Relaxed surfaces of In2Mo3O12 (Pbcn)

Miller indices refer to the conventional cell with roughly a = 13.4 Å, b = 9.7 Å, c = 9.8 Å. A slab's termination, or an adsorbate's site, needn't be the most stable one. Unless it was free, the lattice is the bulk crystal's, which may come from another functional.

A (100) slab (8 In, 12 Mo and 48 O atoms), relaxed in r2SCAN with the first 36 atoms held:
68
Lattice="9.6741 0 0 0 9.7668 0 0 0 27.558" pbc="T T F"
Mo 9.433 2.442 9.193
Mo 0.241 7.325 9.193
O 3.164 4.065 9.567
O 6.51 8.948 9.567
O 8.431 3.675 9.945
O 1.243 8.558 9.945
O 0.785 1.713 10.428
O 8.889 6.596 10.428
In 2.41 0.364 10.784
In 7.264 5.247 10.784
Mo 3.867 3.701 11.136
O 5.613 3.939 11.074
Mo 5.807 8.584 11.136
O 4.061 8.823 11.074
O 3.547 2.012 11.534
O 6.127 6.896 11.534
O 3.158 4.766 12.346
O 6.516 9.649 12.346
O 7.995 4.766 12.712
O 1.679 9.649 12.712
O 8.384 2.012 13.523
O 1.29 6.896 13.523
Mo 8.704 3.701 13.921
Mo 0.97 8.584 13.921
O 0.776 3.939 13.984
O 8.898 8.823 13.984
In 7.248 0.364 14.274
In 2.427 5.247 14.274
O 5.622 1.713 14.63
O 4.052 6.596 14.63
O 3.594 3.675 15.113
O 6.08 8.558 15.113
O 8.002 4.065 15.491
O 1.673 8.948 15.491
Mo 4.596 2.442 15.865
Mo 5.078 7.325 15.865
O 3.148 0.157 6.156
O 6.522 5.042 6.155
O 3.425 2.915 6.78
O 6.248 7.799 6.78
O 5.673 0.992 7.202
Mo 3.875 1.226 7.242
O 4 5.877 7.203
Mo 5.797 6.11 7.242
In 2.49 4.539 7.675
In 7.184 9.423 7.675
O 0.782 3.251 8.003
O 8.893 8.134 8.003
O 8.46 1.217 8.354
O 1.213 6.1 8.354
O 3.242 0.877 8.869
O 6.433 5.76 8.868
O 8.079 0.876 16.189
O 1.596 5.76 16.189
O 3.623 1.217 16.703
O 6.051 6.101 16.704
O 5.619 3.25 17.055
O 4.056 8.134 17.055
In 7.327 4.538 17.383
In 2.348 9.422 17.382
Mo 8.713 1.225 17.815
Mo 0.96 6.109 17.814
O 0.837 0.99 17.856
O 8.837 5.875 17.855
O 8.262 2.914 18.277
O 1.412 7.798 18.276
O 7.987 0.158 18.902
O 1.685 5.042 18.902

A (100) slab with H added as an adsorbate (1 H, 8 In, 12 Mo and 48 O atoms, net moment 1 μB), relaxed in r2SCAN with the first 20 atoms held:
69
Lattice="9.6741 0 0 0 9.7668 0 0 0 27.558" pbc="T T F"
O 3.148 0.157 6.157
O 6.522 5.042 6.155
O 3.425 2.915 6.78
O 6.248 7.799 6.781
O 5.673 0.992 7.203
Mo 3.875 1.226 7.242
O 4 5.877 7.204
Mo 5.797 6.11 7.243
In 2.49 4.539 7.676
In 7.184 9.423 7.676
O 0.782 3.251 8.003
O 8.893 8.134 8.003
O 8.46 1.217 8.355
O 1.213 6.1 8.354
O 3.242 0.877 8.87
O 6.433 5.76 8.869
Mo 9.433 2.442 9.193
Mo 0.241 7.325 9.193
O 3.164 4.065 9.567
O 6.51 8.948 9.567
O 8.389 3.624 9.956
O 1.279 8.511 9.96
O 0.773 1.694 10.421
O 8.899 6.575 10.417
In 2.437 0.363 10.739
In 7.237 5.246 10.74
O 5.601 3.921 11.1
O 4.06 8.781 11.076
Mo 3.858 3.697 11.16
Mo 5.804 8.575 11.151
O 3.532 2.017 11.567
O 6.149 6.903 11.573
O 3.19 4.746 12.406
O 6.452 9.648 12.387
O 8.058 4.737 12.617
O 1.648 9.623 12.628
O 1.377 6.852 13.405
O 8.251 1.972 13.466
Mo 8.715 3.635 13.817
Mo 0.959 8.514 13.803
O 8.882 8.71 13.838
O 0.797 3.777 13.863
In 7.254 0.26 14.318
In 2.383 5.165 14.34
O 5.534 1.47 14.897
O 4.033 6.483 14.88
O 6.206 8.338 15.129
O 3.569 3.554 15.198
O 8.035 4.095 15.379
O 1.641 8.939 15.378
Mo 4.553 2.369 16.049
O 1.252 5.693 16.046
Mo 5.115 7.28 16.015
O 8.202 0.755 16.141
O 6.034 6.068 16.924
O 3.492 1.276 16.959
O 4.143 8.253 17.131
O 5.629 3.208 17.178
In 7.355 4.457 17.323
In 2.313 9.308 17.313
Mo 8.717 1.11 17.809
Mo 0.877 5.963 17.79
O 0.817 0.795 17.988
O 8.789 5.751 18.094
O 8.379 2.836 18.175
H 1.85 3.702 18.25
O 1.528 7.59 18.189
O 1.774 4.567 18.681
O 7.84 0.129 18.87

A (100) slab with H added as an adsorbate (1 H, 8 In, 12 Mo and 48 O atoms, net moment 1 μB), relaxed in r2SCAN with the first 20 atoms held:
69
Lattice="9.6741 0 0 0 9.7668 0 0 0 27.558" pbc="T T F"
O 3.148 0.157 6.157
O 6.522 5.042 6.155
O 3.425 2.915 6.78
O 6.248 7.799 6.781
O 5.673 0.992 7.203
Mo 3.875 1.226 7.242
O 4 5.877 7.204
Mo 5.797 6.11 7.243
In 2.49 4.539 7.676
In 7.184 9.423 7.676
O 0.782 3.251 8.003
O 8.893 8.134 8.003
O 8.46 1.217 8.355
O 1.213 6.1 8.354
O 3.242 0.877 8.87
O 6.433 5.76 8.869
Mo 9.433 2.442 9.193
Mo 0.241 7.325 9.193
O 3.164 4.065 9.567
O 6.51 8.948 9.567
O 8.37 3.621 9.929
O 1.283 8.508 9.96
O 0.771 1.699 10.43
O 8.898 6.578 10.416
In 2.437 0.361 10.74
In 7.233 5.246 10.736
O 5.578 3.953 11.138
O 4.075 8.796 11.094
Mo 3.838 3.702 11.171
Mo 5.819 8.584 11.16
O 3.532 2.015 11.564
O 6.162 6.91 11.579
O 3.13 4.724 12.42
O 6.483 9.653 12.393
O 8.134 4.687 12.549
O 1.647 9.604 12.627
O 8.277 1.981 13.599
O 1.402 6.882 13.577
Mo 8.714 3.669 13.854
Mo 0.963 8.562 13.863
O 8.887 8.728 13.871
O 0.793 3.824 14.016
In 7.223 0.25 14.357
In 2.416 5.15 14.397
O 5.496 1.481 14.869
O 4.119 6.361 14.873
O 6.155 8.301 15.123
O 3.554 3.536 15.277
O 7.927 4.262 15.31
O 1.614 9.101 15.42
Mo 5.128 7.212 16.037
Mo 4.595 2.373 16.086
O 1.536 5.719 16.245
O 7.986 0.573 16.267
O 6.089 6.059 16.973
O 3.599 1.264 17.06
O 4.074 8.143 17.119
O 5.715 3.2 17.17
In 7.457 4.451 17.349
In 2.353 9.376 17.346
Mo 8.572 1.076 17.89
Mo 0.947 6.118 17.877
O 8.676 2.928 17.996
O 8.847 5.877 17.961
O 0.946 1.06 18.061
H 1.316 1.953 18.136
O 1.323 7.854 18.253
O 1.724 5.106 18.987
O 7.74 0.46 19.221

A (100) slab with H added as an adsorbate (1 H, 8 In, 12 Mo and 48 O atoms, net moment 1 μB), relaxed in r2SCAN with the first 20 atoms held:
69
Lattice="9.6741 0 0 0 9.7668 0 0 0 27.558" pbc="T T F"
O 3.148 0.157 6.157
O 6.522 5.042 6.155
O 3.425 2.915 6.78
O 6.248 7.799 6.781
O 5.673 0.992 7.203
Mo 3.875 1.226 7.242
O 4 5.877 7.204
Mo 5.797 6.11 7.243
In 2.49 4.539 7.676
In 7.184 9.423 7.676
O 0.782 3.251 8.003
O 8.893 8.134 8.003
O 8.46 1.217 8.355
O 1.213 6.1 8.354
O 3.242 0.877 8.87
O 6.433 5.76 8.869
Mo 9.433 2.442 9.193
Mo 0.241 7.325 9.193
O 3.164 4.065 9.567
O 6.51 8.948 9.567
O 8.377 3.62 9.948
O 1.285 8.506 9.964
O 0.773 1.69 10.421
O 8.892 6.581 10.411
In 2.44 0.358 10.742
In 7.231 5.246 10.736
O 5.582 3.955 11.146
O 4.092 8.823 11.12
Mo 3.839 3.701 11.169
Mo 5.834 8.588 11.168
O 3.53 2.016 11.565
O 6.151 6.908 11.574
O 3.113 4.723 12.404
O 6.534 9.626 12.408
O 8.124 4.794 12.584
O 1.677 9.6 12.643
O 8.262 2.046 13.458
O 1.358 6.851 13.52
Mo 8.672 3.714 13.853
Mo 1.021 8.54 13.878
O 8.956 8.786 13.985
O 0.742 3.874 14.053
In 7.295 0.336 14.346
In 2.42 5.161 14.384
O 5.56 1.53 14.842
O 4.116 6.426 14.777
O 3.509 3.487 15.185
O 7.843 4.209 15.328
O 6.278 8.459 15.268
O 1.799 8.955 15.415
Mo 5.129 7.3 15.924
Mo 4.562 2.36 16.032
O 8.217 0.979 16.137
O 1.612 5.736 16.255
O 3.617 1.174 16.959
O 5.61 3.241 17.135
O 5.853 6.155 17.175
In 7.256 4.638 17.306
O 4.081 8.119 17.404
In 2.267 9.407 17.392
Mo 8.715 1.342 17.805
O 8.811 5.952 17.787
Mo 0.922 6.102 17.857
O 0.809 0.986 17.964
O 8.342 3.069 18.154
H 4.274 7.664 18.237
O 1.397 7.786 18.327
O 7.831 0.356 18.856
O 1.553 5.02 18.992

A (100) slab with H added as an adsorbate (1 H, 8 In, 12 Mo and 48 O atoms, net moment 1 μB), relaxed in r2SCAN with the first 20 atoms held:
69
Lattice="9.6741 0 0 0 9.7668 0 0 0 27.558" pbc="T T F"
O 3.148 0.157 6.157
O 6.522 5.042 6.155
O 3.425 2.915 6.78
O 6.248 7.799 6.781
O 5.673 0.992 7.203
Mo 3.875 1.226 7.242
O 4 5.877 7.204
Mo 5.797 6.11 7.243
In 2.49 4.539 7.676
In 7.184 9.423 7.676
O 0.782 3.251 8.003
O 8.893 8.134 8.003
O 8.46 1.217 8.355
O 1.213 6.1 8.354
O 3.242 0.877 8.87
O 6.433 5.76 8.869
Mo 9.433 2.442 9.193
Mo 0.241 7.325 9.193
O 3.164 4.065 9.567
O 6.51 8.948 9.567
O 8.398 3.627 9.965
O 1.29 8.506 9.952
O 0.778 1.695 10.413
O 8.899 6.577 10.422
In 2.439 0.365 10.737
In 7.24 5.242 10.743
O 5.618 3.89 11.061
O 4.08 8.819 11.126
Mo 3.875 3.691 11.152
Mo 5.823 8.578 11.159
O 3.532 2.017 11.569
O 6.141 6.896 11.565
O 3.253 4.75 12.413
O 6.532 9.625 12.384
O 7.996 4.699 12.644
O 1.556 9.687 12.595
O 1.468 6.909 13.299
O 8.349 1.934 13.481
Mo 8.748 3.619 13.81
O 0.821 3.828 13.777
Mo 1.009 8.533 13.798
O 8.933 8.687 13.988
In 7.281 0.265 14.327
In 2.389 5.205 14.311
O 5.596 1.625 14.762
O 4.112 6.38 14.92
O 6.115 8.412 15.118
O 3.45 3.527 15.267
O 1.844 8.958 15.298
O 8.142 4.04 15.412
O 1.209 5.927 15.906
Mo 4.602 2.4 15.989
Mo 5.159 7.252 16.032
O 8.074 0.741 16.214
O 3.717 1.189 16.927
O 6.21 6.115 16.895
O 5.639 3.303 17.1
O 4.139 8.122 17.184
In 7.422 4.425 17.334
In 2.391 9.358 17.266
H 2.51 4.261 17.451
Mo 0.915 6.117 17.688
O 0.891 0.933 17.758
Mo 8.766 1.104 17.816
O 8.9 5.664 18.078
O 2.145 4.772 18.192
O 1.417 7.767 18.172
O 8.29 2.778 18.272
O 8.127 0.02 18.943

A (100) slab with H added as an adsorbate (1 H, 8 In, 12 Mo and 48 O atoms, net moment 1 μB), relaxed in r2SCAN with the first 20 atoms held:
69
Lattice="9.6741 0 0 0 9.7668 0 0 0 27.558" pbc="T T F"
O 3.148 0.157 6.157
O 6.522 5.042 6.155
O 3.425 2.915 6.78
O 6.248 7.799 6.781
O 5.673 0.992 7.203
Mo 3.875 1.226 7.242
O 4 5.877 7.204
Mo 5.797 6.11 7.243
In 2.49 4.539 7.676
In 7.184 9.423 7.676
O 0.782 3.251 8.003
O 8.893 8.134 8.003
O 8.46 1.217 8.355
O 1.213 6.1 8.354
O 3.242 0.877 8.87
O 6.433 5.76 8.869
Mo 9.433 2.442 9.193
Mo 0.241 7.325 9.193
O 3.164 4.065 9.567
O 6.51 8.948 9.567
O 8.377 3.622 9.941
O 1.279 8.512 9.957
O 0.774 1.699 10.427
O 8.898 6.579 10.417
In 2.435 0.359 10.743
In 7.237 5.251 10.738
O 5.588 3.951 11.134
O 4.059 8.772 11.065
Mo 3.846 3.702 11.165
Mo 5.804 8.581 11.153
O 3.532 2.018 11.565
O 6.166 6.913 11.584
O 3.138 4.739 12.4
O 6.428 9.672 12.386
O 8.153 4.732 12.567
O 1.646 9.588 12.626
O 8.324 1.983 13.446
O 1.276 6.838 13.499
Mo 8.735 3.651 13.818
Mo 0.895 8.531 13.814
O 8.821 8.739 13.789
O 0.809 3.825 14.015
In 7.23 0.312 14.316
In 2.405 5.21 14.35
O 3.99 6.618 14.742
O 5.561 1.622 14.797
O 3.674 3.71 15.246
O 6.106 8.447 15.188
O 7.912 4.116 15.308
O 1.511 8.989 15.4
Mo 4.636 2.464 16.033
Mo 4.977 7.37 15.989
O 8.078 0.765 16.162
O 1.579 5.743 16.232
O 3.586 1.323 16.863
O 5.837 6.105 16.898
O 3.935 8.293 17.076
O 5.771 3.189 17.209
In 7.307 4.628 17.23
In 2.181 9.527 17.324
O 8.68 6.134 17.572
Mo 8.631 1.186 17.826
Mo 0.8 6.196 17.764
O 0.825 1.172 17.906
O 8.594 3.198 18.204
O 1.329 7.832 18.264
H 9.427 3.581 18.538
O 1.197 5.025 18.936
O 7.941 0.34 19.111

A (100) slab (8 In, 12 Mo and 48 O atoms), relaxed in r2SCAN with the first 20 atoms held:
68
Lattice="9.6741 0 0 0 9.7668 0 0 0 27.558" pbc="T T F"
O 3.148 0.157 6.157
O 6.522 5.042 6.155
O 3.425 2.915 6.78
O 6.248 7.799 6.781
O 5.673 0.992 7.203
Mo 3.875 1.226 7.242
O 4 5.877 7.204
Mo 5.797 6.11 7.243
In 2.49 4.539 7.676
In 7.184 9.423 7.676
O 0.782 3.251 8.003
O 8.893 8.134 8.003
O 8.46 1.217 8.355
O 1.213 6.1 8.354
O 3.242 0.877 8.87
O 6.433 5.76 8.869
Mo 9.433 2.442 9.193
Mo 0.241 7.325 9.193
O 3.164 4.065 9.567
O 6.51 8.948 9.567
O 8.389 3.625 9.955
O 1.287 8.508 9.953
O 0.774 1.694 10.42
O 8.9 6.578 10.421
In 2.438 0.363 10.74
In 7.237 5.246 10.74
O 5.602 3.918 11.097
O 4.075 8.806 11.103
Mo 3.858 3.699 11.159
Mo 5.818 8.583 11.16
O 3.523 2.022 11.573
O 6.151 6.905 11.572
O 3.19 4.761 12.394
O 6.493 9.642 12.394
O 8.051 4.725 12.616
O 1.61 9.615 12.61
O 8.311 1.971 13.484
O 1.374 6.859 13.475
Mo 8.722 3.649 13.83
Mo 0.957 8.534 13.83
O 0.799 3.839 13.894
O 8.88 8.717 13.914
In 7.256 0.289 14.342
In 2.419 5.174 14.339
O 5.579 1.569 14.84
O 4.105 6.432 14.854
O 3.521 3.521 15.168
O 6.133 8.416 15.167
O 8.018 4.106 15.38
O 1.681 8.992 15.37
Mo 4.571 2.398 16.021
Mo 5.107 7.277 16.028
O 8.146 0.795 16.184
O 1.511 5.693 16.17
O 3.612 1.22 16.93
O 6.09 6.116 16.931
O 5.613 3.292 17.133
O 4.058 8.155 17.146
In 7.373 4.485 17.334
In 2.31 9.373 17.329
Mo 8.722 1.162 17.831
Mo 0.958 6.053 17.826
O 0.835 0.928 17.906
O 8.851 5.791 17.933
O 8.293 2.864 18.237
O 1.365 7.763 18.223
O 7.958 0.122 18.919
O 1.759 5.026 18.901
